Relaxed structures: R-3m Ca2AsI(10-11) on I-42d CuInS2(110)

4 cells of Ca2AsI(10-11) on 3 of CuInS2(110), with [01-1-1] along [1-10]; the film is strained by +2.2% and −3.6% in the plane and +0.5% along its normal. The learned potential PET-MAD placed the film on the substrate, for up to three pairs of terminations. DFT then relaxed up to 6 Å on each side of the interface, with the rest of the substrate held and the rest of the film rigid, and the same atoms of each slab alone.

The interface (20 As, 40 Ca, 36 Cu, 20 I, 36 In and 72 S atoms), relaxed in r2SCAN+rVV10:
224
Lattice="4.4591 6.3681 0 -15.8712 6.3681 0 0 0 56" pbc="T T F"
S -5.731 3.769 7.286
S 1.046 3.769 7.286
S -8.048 10.137 7.286
S -1.075 0.843 7.41
S -10.17 7.211 7.41
S -3.393 7.211 7.41
In -12.204 5.997 8.019
In -5.427 5.997 8.019
In 1.35 5.997 8.019
Cu -0.854 2.984 8.086
Cu -9.948 9.352 8.086
Cu -3.172 9.352 8.086
Cu -4.719 3.312 9.268
Cu 2.058 3.312 9.268
Cu -7.037 9.68 9.268
S -9.212 3.916 9.355
S -2.435 3.916 9.355
In -15.804 6.399 9.435
In -9.027 6.399 9.435
In -2.251 6.399 9.435
S -11.529 10.284 9.355
S -13.542 7.344 9.575
S -6.765 7.344 9.575
S 0.012 7.344 9.575
S -5.639 4.064 11.261
S 1.138 4.064 11.261
S -7.957 10.432 11.261
In -1.183 3.179 11.37
Cu -12.465 6.367 11.37
Cu -5.688 6.367 11.37
Cu 1.089 6.367 11.37
In -10.278 9.547 11.37
In -3.501 9.547 11.37
S -1.186 0.704 11.495
S -10.28 7.072 11.495
S -3.504 7.072 11.495
S -13.684 7.072 13.207
S -6.908 7.072 13.207
S -0.131 7.072 13.207
Cu 0 0 13.32
In -4.547 3.184 13.32
In 2.229 3.184 13.32
Cu -9.095 6.368 13.32
Cu -2.318 6.368 13.32
In -6.865 9.552 13.32
S -9.008 4.072 13.433
S -2.231 4.072 13.433
S -11.325 10.441 13.433
S -1.072 0.888 15.15
S -10.167 7.256 15.15
S -3.39 7.256 15.15
Cu -7.936 3.184 15.263
Cu -1.159 3.184 15.263
In -12.483 6.368 15.263
In -5.706 6.368 15.263
In 1.071 6.368 15.263
Cu -10.253 9.552 15.263
S -5.749 3.888 15.376
S 1.028 3.888 15.376
S -8.066 10.256 15.376
S -9.137 3.888 17.094
S -2.36 3.888 17.094
S -11.455 10.256 17.094
In 0 0 17.207
Cu -4.547 3.184 17.207
Cu 2.229 3.184 17.207
In -9.095 6.368 17.207
In -2.318 6.368 17.207
Cu -6.865 9.552 17.207
S -13.555 7.256 17.32
S -6.778 7.256 17.32
S -0.001 7.256 17.32
S -5.619 4.072 19.037
S 1.157 4.072 19.037
S -7.937 10.441 19.037
In -7.936 3.184 19.15
In -1.159 3.184 19.15
Cu -12.483 6.368 19.15
Cu -5.706 6.368 19.15
Cu 1.071 6.368 19.15
In -10.253 9.552 19.15
S -1.202 0.704 19.263
S -10.296 7.072 19.263
S -3.519 7.072 19.263
S -13.684 7.072 20.981
S -6.908 7.072 20.981
S -0.131 7.072 20.981
Cu 0 0 21.094
In -4.547 3.184 21.094
In 2.229 3.184 21.094
Cu -9.095 6.368 21.094
Cu -2.318 6.368 21.094
In -6.865 9.552 21.094
S -9.008 4.072 21.207
S -2.231 4.072 21.207
S -11.325 10.441 21.207
S -1.072 0.888 22.924
S -10.167 7.256 22.924
S -3.39 7.256 22.924
Cu -7.936 3.184 23.037
Cu -1.159 3.184 23.037
In -12.483 6.368 23.037
In -5.706 6.368 23.037
In 1.071 6.368 23.037
Cu -10.253 9.552 23.037
S -5.749 3.888 23.15
S 1.028 3.888 23.15
S -8.066 10.256 23.15
S -9.183 3.895 24.791
S -2.362 3.857 24.846
S -11.445 10.236 24.846
In -11.373 12.685 24.914
Cu -4.557 3.165 25.009
Cu 2.237 3.207 25.004
In -2.384 6.339 25.012
In -9.082 6.365 24.963
Cu -6.894 9.535 25.017
S -0.041 7.226 25.127
S -13.561 7.277 25.065
S -6.779 7.252 25.138
S -5.698 4.293 26.697
In -0.995 3.096 26.787
Cu -12.491 6.291 26.817
In -3.455 9.538 26.788
S 1.279 4.032 26.944
S -10.372 7.172 26.921
In -10.204 9.653 26.921
S -7.869 10.397 26.899
S -1.182 0.618 26.953
Cu 1.047 6.329 26.998
S -3.705 7.097 27.036
Cu -6.109 6.69 27.34
Cu -2.041 6.228 28.216
In -4.212 3.152 28.267
Cu -8.71 6.569 28.279
Cu -11.158 12.429 28.492
S -9.053 4.329 28.592
S -2.026 4.077 28.794
S -13.5 6.774 28.78
S -0.127 7.169 28.841
In -13.847 9.162 29.039
S -11.389 10.213 29.014
S -7.055 7.481 29.326
In -6.943 10.001 29.288
Ca -11.371 7.778 30.406
I -5.307 4.649 30.53
I -1.111 0.881 30.564
Ca 1.059 5.334 30.818
Ca -8.405 4.841 31.122
Ca -1.511 8.018 31.197
As -11.432 5.141 31.529
As -13.847 9.075 31.703
As -4.077 8.586 32.058
As -1.283 5.436 32.17
Ca -14.186 6.122 32.372
Ca -0.904 2.798 32.979
Ca -6.685 8.99 32.96
Ca -3.888 5.924 33.074
I -10.023 9.082 33.346
I -4.289 2.789 33.914
I -7.272 6.003 33.909
I 3.004 6.039 34.089
Ca -10.642 6.027 34.481
Ca -13.337 9.336 34.618
Ca -3.239 9.244 34.724
Ca -0.363 6.107 34.769
As -13.277 6.56 35.386
As -5.941 9.804 35.648
As -0.128 3.408 35.686
As -3.068 6.595 35.748
Ca -0.01 0.738 36.673
Ca -2.863 3.922 36.673
Ca -5.716 7.106 36.673
Ca -8.569 10.29 36.673
I -6.225 3.998 37.533
I -9.078 7.181 37.533
I 1.087 7.181 37.533
I -11.931 10.366 37.533
Ca -9.595 4.076 38.393
Ca 0.57 4.076 38.393
Ca -12.448 7.26 38.393
Ca -2.283 7.26 38.393
As 0.744 1.409 39.408
As -2.109 4.593 39.408
As -4.962 7.777 39.408
As -7.815 10.961 39.408
Ca -1.935 1.926 40.424
Ca -4.788 5.11 40.424
Ca -7.641 8.294 40.424
Ca -10.494 11.478 40.424
I -8.15 5.185 41.284
I 2.015 5.185 41.284
I -11.003 8.369 41.284
I -0.838 8.369 41.284
Ca -11.52 5.263 42.144
Ca -1.355 5.263 42.144
Ca -14.373 8.447 42.144
Ca -4.208 8.447 42.144
As -1.181 2.596 43.159
As -14.199 5.78 43.159
As -4.034 5.78 43.159
As -6.887 8.965 43.159
Ca -3.859 3.103 44.122
Ca -9.565 9.471 44.122
Ca -6.721 6.264 44.157
Ca 3.444 6.264 44.157
I -7.268 3.153 45.031
I -10.069 6.3 44.994
I 0.096 6.3 44.994
I -12.974 9.521 45.031
Ca -0.451 3.146 45.873
Ca -6.157 9.514 45.873
Ca -13.47 6.465 46.005
Ca -3.305 6.465 46.005
As -3.049 3.778 46.835
As -8.755 10.146 46.835
As -0.371 0.477 46.966
As -6.077 6.845 46.966
Ca -5.65 4.156 47.686
Ca -8.735 7.538 47.662
Ca 1.43 7.538 47.662
Ca -11.356 10.524 47.686
I -11.761 7.591 48.74
I -1.596 7.591 48.74

The strained slab of R-3m Ca2AsI(10-11) alone (20 As, 40 Ca and 20 I atoms), relaxed in r2SCAN+rVV10:
80
Lattice="4.4591 6.3681 0 -15.8712 6.3681 0 0 0 32" pbc="T T F"
I -5.486 4.803 6.68
I -11.191 11.172 6.678
Ca -8.507 4.872 7.747
Ca 1.658 4.872 7.748
Ca -11.587 8.236 7.727
Ca -1.422 8.234 7.727
As -11.164 5.55 8.437
As -0.999 5.549 8.437
As -14.192 8.621 8.559
As -4.027 8.621 8.559
Ca -13.931 5.935 9.391
Ca -3.766 5.935 9.392
Ca -0.904 2.876 9.552
Ca -6.61 9.245 9.552
I -4.252 2.872 10.374
I -7.163 6.092 10.42
I 3.001 6.092 10.421
I -9.957 9.24 10.374
Ca -10.53 6.133 11.248
Ca -0.365 6.133 11.248
Ca -13.401 9.279 11.28
Ca -3.236 9.279 11.28
As -13.213 6.596 12.23
As -3.048 6.596 12.23
As -0.188 3.45 12.274
As -5.894 9.819 12.273
Ca -0.003 0.754 13.261
Ca -2.856 3.938 13.261
Ca -5.709 7.123 13.261
Ca -8.562 10.307 13.261
I -6.218 4.014 14.121
I -9.071 7.198 14.121
I 1.094 7.198 14.121
I -11.924 10.382 14.121
Ca -9.589 4.092 14.981
Ca 0.576 4.092 14.981
Ca -12.442 7.276 14.981
Ca -2.277 7.276 14.981
As 0.751 1.425 15.996
As -2.102 4.609 15.996
As -4.955 7.793 15.996
As -7.808 10.977 15.996
Ca -1.928 1.942 17.012
Ca -4.781 5.126 17.012
Ca -7.634 8.31 17.012
Ca -10.487 11.494 17.012
I -8.144 5.201 17.872
I 2.022 5.201 17.872
I -10.997 8.385 17.872
I -0.831 8.385 17.872
Ca -11.514 5.28 18.732
Ca -1.349 5.28 18.732
Ca -14.367 8.464 18.732
Ca -4.202 8.464 18.732
As -1.174 2.613 19.747
As -14.192 5.797 19.747
As -4.027 5.797 19.747
As -6.88 8.981 19.747
Ca -3.852 3.12 20.709
Ca -6.715 6.28 20.745
Ca 3.45 6.28 20.745
Ca -9.558 9.488 20.709
I -7.261 3.169 21.619
I -10.063 6.316 21.582
I 0.102 6.316 21.582
I -12.967 9.537 21.619
Ca -0.444 3.162 22.461
Ca -6.15 9.53 22.461
Ca -13.463 6.481 22.593
Ca -3.298 6.481 22.593
As -3.042 3.795 23.423
As -8.748 10.163 23.423
As -0.364 0.493 23.553
As -6.07 6.861 23.553
Ca -5.643 4.172 24.274
Ca -8.729 7.554 24.25
Ca 1.436 7.554 24.25
Ca -11.349 10.54 24.274
I -11.755 7.607 25.327
I -1.59 7.607 25.327
